Relaxed structures from a DFT study of Sc(Me-amd)2 adsorbed on Sc/Si-terminated ScSi(010) (axes c < a < b)

They can include metastable forms and reference structures, such as a clean host or a free molecule. Learned potentials proposed many of the starting structures, and made any amorphous part.

A slab (C8H18N4Sc45Si44), relaxed in rev-vdW-DF2 with the first 44 atoms held:
119
Lattice="13.552 0 0 -4.034 11.804 0 0 0 25" pbc="T T F"
Sc 0.741 0.536 6
Sc 8.998 1.61 6
Sc 3.703 2.683 6
Sc 11.96 3.756 6
Sc 6.666 4.829 6
Sc 1.371 5.902 6
Sc 9.628 6.975 6
Sc 4.334 8.048 6
Sc -0.961 9.121 6
Sc 7.296 10.194 6
Sc 2.001 11.267 6
Si 3.388 0 6.562
Si 11.645 1.073 6.562
Si 6.35 2.146 6.562
Si 1.056 3.219 6.562
Si 9.313 4.292 6.562
Si 4.018 5.365 6.562
Si -1.276 6.439 6.562
Si 6.981 7.512 6.562
Si 1.686 8.585 6.562
Si 9.943 9.658 6.562
Si 4.649 10.731 6.562
Si 10.164 0 8.182
Si 4.869 1.073 8.182
Si -0.425 2.146 8.182
Si 7.832 3.219 8.182
Si 2.537 4.292 8.182
Si 10.794 5.365 8.182
Si 5.5 6.439 8.182
Si 0.205 7.512 8.182
Si 8.462 8.585 8.182
Si 3.167 9.658 8.182
Si -2.127 10.731 8.182
Sc 7.517 0.536 8.744
Sc 2.222 1.61 8.744
Sc 10.479 2.683 8.744
Sc 5.184 3.756 8.744
Sc -0.11 4.829 8.744
Sc 8.147 5.902 8.744
Sc 2.852 6.975 8.744
Sc -2.442 8.048 8.744
Sc 5.815 9.121 8.744
Sc 0.52 10.194 8.744
Sc 8.777 11.267 8.744
Sc 10.163 -0.001 10.936
Sc 4.872 1.075 10.932
Sc -0.431 2.141 10.947
Sc 7.829 3.219 10.938
Sc 2.54 4.289 10.937
Sc 10.788 5.361 10.948
Sc 5.503 6.442 10.949
Sc 0.201 7.515 10.937
Sc 8.463 8.584 10.938
Sc 3.171 9.662 10.948
Sc -2.131 10.728 10.932
Si 7.514 0.538 11.492
Si 2.221 1.611 11.502
Si 10.482 2.686 11.498
Si 5.181 3.759 11.504
Si -0.13 4.814 11.477
Si 8.146 5.902 11.495
Si 2.871 6.989 11.478
Si -2.441 8.045 11.503
Si 5.809 9.117 11.499
Si 0.519 10.193 11.502
Si 8.778 11.265 11.491
Si 1.37 5.902 12.995
Si 3.716 2.664 13.126
Si -0.977 9.138 13.126
Si 0.741 0.536 13.162
Si 8.995 1.609 13.162
Si 11.956 3.752 13.175
Si 6.664 4.825 13.166
Si 9.628 6.978 13.165
Si 4.336 8.05 13.178
Si 7.297 10.194 13.162
Si 1.999 11.267 13.162
Sc 3.387 -0.001 13.57
Sc 11.638 1.067 13.562
Sc 6.352 2.137 13.57
Sc 9.305 4.288 13.564
Sc 6.987 7.516 13.565
Sc 9.94 9.666 13.57
Sc 4.654 10.736 13.562
Sc 1.078 3.229 13.713
Sc 3.997 5.346 13.716
Sc -1.259 6.455 13.71
Sc 1.66 8.574 13.713
Sc 1.37 5.903 15.544
H -0.265 2.612 15.891
N 1.546 3.669 15.855
N 3.428 5.017 15.857
H 11.285 5.383 15.894
H 5.027 6.374 15.893
N -0.695 6.771 15.856
N 1.173 8.135 15.856
H 2.961 9.232 15.891
C 0.561 2.868 16.582
C 2.611 4.168 16.575
C 4.508 5.682 16.584
C -1.768 6.091 16.582
C 0.107 7.633 16.571
C 2.14 8.959 16.581
H 0.98 1.923 16.966
H 5.26 4.973 16.971
H 11.016 6.788 16.958
H 1.7 9.896 16.961
H 0.101 3.425 17.426
H -1.388 5.486 17.432
H 4.135 6.302 17.426
H 2.611 8.416 17.427
H 3.664 2.696 17.717
H -0.954 9.107 17.703
C 3.024 3.588 17.894
C -0.316 8.215 17.886
H 2.165 3.263 18.49
H 3.606 4.296 18.494
H -0.904 7.507 18.481
H 0.538 8.539 18.491

A slab (C8H18N4Sc45Si44), relaxed in rev-vdW-DF2 with the first 44 atoms held:
119
Lattice="13.552 0 0 -4.034 11.804 0 0 0 25" pbc="T T F"
Sc 0.741 0.536 6
Sc 8.998 1.61 6
Sc 3.703 2.683 6
Sc 11.96 3.756 6
Sc 6.666 4.829 6
Sc 1.371 5.902 6
Sc 9.628 6.975 6
Sc 4.334 8.048 6
Sc -0.961 9.121 6
Sc 7.296 10.194 6
Sc 2.001 11.267 6
Si 3.388 0 6.562
Si 11.645 1.073 6.562
Si 6.35 2.146 6.562
Si 1.056 3.219 6.562
Si 9.313 4.292 6.562
Si 4.018 5.365 6.562
Si -1.276 6.439 6.562
Si 6.981 7.512 6.562
Si 1.686 8.585 6.562
Si 9.943 9.658 6.562
Si 4.649 10.731 6.562
Si 10.164 0 8.182
Si 4.869 1.073 8.182
Si -0.425 2.146 8.182
Si 7.832 3.219 8.182
Si 2.537 4.292 8.182
Si 10.794 5.365 8.182
Si 5.5 6.439 8.182
Si 0.205 7.512 8.182
Si 8.462 8.585 8.182
Si 3.167 9.658 8.182
Si -2.127 10.731 8.182
Sc 7.517 0.536 8.744
Sc 2.222 1.61 8.744
Sc 10.479 2.683 8.744
Sc 5.184 3.756 8.744
Sc -0.11 4.829 8.744
Sc 8.147 5.902 8.744
Sc 2.852 6.975 8.744
Sc -2.442 8.048 8.744
Sc 5.815 9.121 8.744
Sc 0.52 10.194 8.744
Sc 8.777 11.267 8.744
Sc 4.864 1.069 10.948
Sc -0.421 2.15 10.948
Sc 7.829 3.222 10.937
Sc 2.538 4.292 10.938
Sc 10.799 5.37 10.947
Sc 5.496 6.437 10.932
Sc 0.205 7.511 10.936
Sc 8.465 8.587 10.933
Sc 3.163 9.653 10.947
Sc -2.129 10.731 10.938
Sc 6.133 11.8 10.937
Si 7.497 0.522 11.478
Si 2.222 1.61 11.495
Si 10.498 2.698 11.478
Si 5.187 3.752 11.503
Si -0.115 4.825 11.498
Si 8.147 5.9 11.501
Si 2.854 6.973 11.492
Si -2.444 8.05 11.491
Si 5.815 9.122 11.502
Si 0.525 10.198 11.498
Si 8.775 11.27 11.503
Si 8.999 1.609 12.996
Si 6.651 4.846 13.123
Si 7.31 10.177 13.128
Si 0.74 0.533 13.166
Si 3.703 2.686 13.165
Si 11.964 3.758 13.176
Si 1.372 5.902 13.162
Si 9.627 6.975 13.162
Si 4.336 8.048 13.163
Si -0.963 9.12 13.162
Si 1.998 11.264 13.177
Sc 1.063 3.223 13.564
Sc 4.016 5.373 13.57
Sc -1.27 6.444 13.563
Sc 6.981 7.511 13.57
Sc 1.68 8.579 13.562
Sc 9.946 9.649 13.569
Sc -0.653 11.799 13.565
Sc 11.627 1.057 13.705
Sc 6.37 2.164 13.718
Sc 9.287 4.282 13.719
Sc 4.672 10.741 13.706
Sc 8.997 1.611 15.546
N 6.932 2.484 15.846
N 8.808 3.845 15.846
N 11.059 0.735 15.865
H 5.362 1.092 15.89
H 12.652 2.099 15.895
H 10.619 4.906 15.89
H 3.372 10.083 15.891
N 5.158 11.182 15.864
C 12.154 1.389 16.582
C 5.872 1.791 16.579
C 7.756 3.321 16.575
C 9.796 4.636 16.579
C 4.198 10.342 16.581
C 6.238 11.658 16.566
H 12.918 0.677 16.936
H 4.642 9.398 16.938
H 5.11 2.481 16.979
H 9.377 5.575 16.981
H 6.267 1.175 17.415
H 11.795 1.989 17.444
H 10.26 4.068 17.413
H 3.734 10.869 17.44
H 6.693 4.8 17.704
H 7.305 10.179 17.683
C 7.332 3.908 17.888
C 6.666 11.068 17.875
H 6.747 3.202 18.487
H 8.186 4.235 18.491
H 5.813 10.735 18.477
H 7.254 11.771 18.475

A slab (C8H18N4Sc45Si44), relaxed in rev-vdW-DF2 with the first 44 atoms held:
119
Lattice="13.552 0 0 -4.034 11.804 0 0 0 25" pbc="T T F"
Sc 0.741 0.536 6
Sc 8.998 1.61 6
Sc 3.703 2.683 6
Sc 11.96 3.756 6
Sc 6.666 4.829 6
Sc 1.371 5.902 6
Sc 9.628 6.975 6
Sc 4.334 8.048 6
Sc -0.961 9.121 6
Sc 7.296 10.194 6
Sc 2.001 11.267 6
Si 3.388 0 6.562
Si 11.645 1.073 6.562
Si 6.35 2.146 6.562
Si 1.056 3.219 6.562
Si 9.313 4.292 6.562
Si 4.018 5.365 6.562
Si -1.276 6.439 6.562
Si 6.981 7.512 6.562
Si 1.686 8.585 6.562
Si 9.943 9.658 6.562
Si 4.649 10.731 6.562
Si 10.164 0 8.182
Si 4.869 1.073 8.182
Si -0.425 2.146 8.182
Si 7.832 3.219 8.182
Si 2.537 4.292 8.182
Si 10.794 5.365 8.182
Si 5.5 6.439 8.182
Si 0.205 7.512 8.182
Si 8.462 8.585 8.182
Si 3.167 9.658 8.182
Si -2.127 10.731 8.182
Sc 7.517 0.536 8.744
Sc 2.222 1.61 8.744
Sc 10.479 2.683 8.744
Sc 5.184 3.756 8.744
Sc -0.11 4.829 8.744
Sc 8.147 5.902 8.744
Sc 2.852 6.975 8.744
Sc -2.442 8.048 8.744
Sc 5.815 9.121 8.744
Sc 0.52 10.194 8.744
Sc 8.777 11.267 8.744
Sc 10.159 0.001 10.942
Sc 4.877 1.077 10.929
Sc -0.431 2.145 10.941
Sc 7.838 3.215 10.945
Sc 2.546 4.29 10.933
Sc 5.51 6.443 10.947
Sc 8.451 8.583 10.94
Sc -2.142 10.739 10.907
Sc 10.8 5.365 10.962
Sc 0.201 7.516 10.95
Sc 3.163 9.656 10.96
Si 7.514 0.529 11.502
Si 2.223 1.612 11.49
Si 10.49 2.692 11.512
Si 5.195 3.757 11.496
Si -0.128 4.816 11.486
Si 8.16 5.899 11.505
Si 2.873 6.992 11.486
Si -2.458 8.047 11.482
Si 5.797 9.117 11.512
Si 0.52 10.205 11.48
Si 8.768 11.268 11.491
Si 1.386 5.886 13.003
Si -1.002 9.17 13.031
Si 3.728 2.655 13.123
Si 0.741 0.536 13.15
Si 8.999 1.606 13.173
Si 11.976 3.776 13.193
Si 6.68 4.816 13.168
Si 9.658 6.978 13.178
Si 4.314 8.045 13.193
Si 7.288 10.197 13.168
Si 1.988 11.235 13.172
Sc -0.655 11.803 13.546
Sc 11.646 1.075 13.563
Sc 6.351 2.124 13.567
Sc 9.323 4.291 13.591
Sc 6.99 7.512 13.563
Sc 9.938 9.672 13.553
Sc 4.643 10.729 13.59
Sc 1.095 3.207 13.654
Sc 4.024 5.331 13.653
Sc -1.148 6.561 13.855
Sc 1.528 8.503 13.853
Sc 1.42 5.836 15.559
C -0.007 7.817 15.731
N 1.661 3.576 15.925
N 3.507 4.935 15.931
N -0.591 6.468 15.927
N 1.459 7.942 15.926
H -0.135 2.51 16.07
H 4.979 6.408 16.108
H -1.865 8.873 16.078
H -0.418 9.915 16.073
C -0.805 8.927 16.382
C 2.858 3.882 16.47
H 1.278 1.581 16.62
C 0.823 2.586 16.611
H 5.549 4.792 16.582
C 4.685 5.477 16.622
H -1.603 5.085 17.134
H 3.094 8.487 17.12
C -1.175 6.098 17.216
C 1.997 8.403 17.206
H 3.424 2.033 17.352
H -1.992 6.776 17.525
H -0.772 8.888 17.489
H 1.614 9.399 17.496
H 0.588 2.882 17.65
C 3.391 3.099 17.634
H 4.474 5.738 17.674
H 4.398 3.412 17.922
H -0.439 6.089 18.052
H 1.775 7.718 18.055
H 2.731 3.177 18.511

A slab (C8H18N4Sc45Si44), relaxed in rev-vdW-DF2 with the first 44 atoms held:
119
Lattice="13.552 0 0 -4.034 11.804 0 0 0 25" pbc="T T F"
Sc 0.741 0.536 6
Sc 8.998 1.61 6
Sc 3.703 2.683 6
Sc 11.96 3.756 6
Sc 6.666 4.829 6
Sc 1.371 5.902 6
Sc 9.628 6.975 6
Sc 4.334 8.048 6
Sc -0.961 9.121 6
Sc 7.296 10.194 6
Sc 2.001 11.267 6
Si 3.388 0 6.562
Si 11.645 1.073 6.562
Si 6.35 2.146 6.562
Si 1.056 3.219 6.562
Si 9.313 4.292 6.562
Si 4.018 5.365 6.562
Si -1.276 6.439 6.562
Si 6.981 7.512 6.562
Si 1.686 8.585 6.562
Si 9.943 9.658 6.562
Si 4.649 10.731 6.562
Si 10.164 0 8.182
Si 4.869 1.073 8.182
Si -0.425 2.146 8.182
Si 7.832 3.219 8.182
Si 2.537 4.292 8.182
Si 10.794 5.365 8.182
Si 5.5 6.439 8.182
Si 0.205 7.512 8.182
Si 8.462 8.585 8.182
Si 3.167 9.658 8.182
Si -2.127 10.731 8.182
Sc 7.517 0.536 8.744
Sc 2.222 1.61 8.744
Sc 10.479 2.683 8.744
Sc 5.184 3.756 8.744
Sc -0.11 4.829 8.744
Sc 8.147 5.902 8.744
Sc 2.852 6.975 8.744
Sc -2.442 8.048 8.744
Sc 5.815 9.121 8.744
Sc 0.52 10.194 8.744
Sc 8.777 11.267 8.744
Sc 4.887 1.077 10.932
Sc -0.424 2.146 10.947
Sc 7.85 3.216 10.942
Sc 2.549 4.307 10.931
Sc 10.801 5.362 10.945
Sc 5.499 6.438 10.937
Sc 0.197 7.514 10.945
Sc 8.449 8.57 10.931
Sc 3.148 9.66 10.943
Sc -2.13 10.73 10.947
Sc 6.111 11.8 10.932
Si 7.516 0.536 11.506
Si 2.243 1.624 11.479
Si 10.494 2.671 11.52
Si 5.199 3.759 11.466
Si -0.103 4.816 11.517
Si 8.151 5.901 11.496
Si 2.847 6.975 11.496
Si -2.451 8.06 11.517
Si 5.799 9.117 11.466
Si 0.504 10.205 11.521
Si 8.755 11.253 11.478
Si 0.74 0.536 13.014
Si 3.748 2.712 13.087
Si 7.25 10.165 13.086
Si 9.006 1.602 13.168
Si 11.982 3.73 13.182
Si 6.669 4.829 13.161
Si 1.377 5.891 13.161
Si 9.621 6.985 13.161
Si 4.329 8.048 13.161
Si -0.984 9.147 13.182
Si 1.991 11.274 13.169
Sc 6.355 2.155 13.575
Sc 9.321 4.303 13.564
Sc 4.027 5.363 13.571
Sc -1.277 6.438 13.559
Sc 6.972 7.514 13.571
Sc 1.677 8.573 13.564
Sc 4.643 10.722 13.575
Sc 3.365 0.085 13.748
Sc 11.666 0.988 13.746
Sc 1.13 3.173 13.747
Sc 9.867 9.703 13.746
Sc 0.738 0.535 15.612
N 12.013 0.341 15.804
N 3.015 0.729 15.807
N 1.633 2.638 15.805
N 9.36 10.236 15.803
H 10.991 2.181 15.927
H 0.207 4.186 15.924
H -2.764 8.689 15.924
H 0.005 10.695 15.928
C 2.445 1.772 16.539
C 8.547 11.102 16.537
C 11.28 1.341 16.59
C 0.911 3.648 16.588
C 10.081 9.226 16.587
C -0.287 11.533 16.592
H 4.675 0.133 17.032
H 10.351 0.938 17.027
H 1.585 4.403 17.029
H 9.408 8.471 17.026
H 11.89 1.777 17.41
H 0.303 3.206 17.406
H -2.865 9.67 17.407
H -0.898 11.095 17.41
H 3.924 2.845 17.669
H 7.06 10.025 17.652
C 7.948 10.668 17.845
C 3.035 2.201 17.853
H 3.367 1.35 18.458
H 2.33 2.781 18.457
H 8.65 10.084 18.451
H 7.614 11.516 18.452
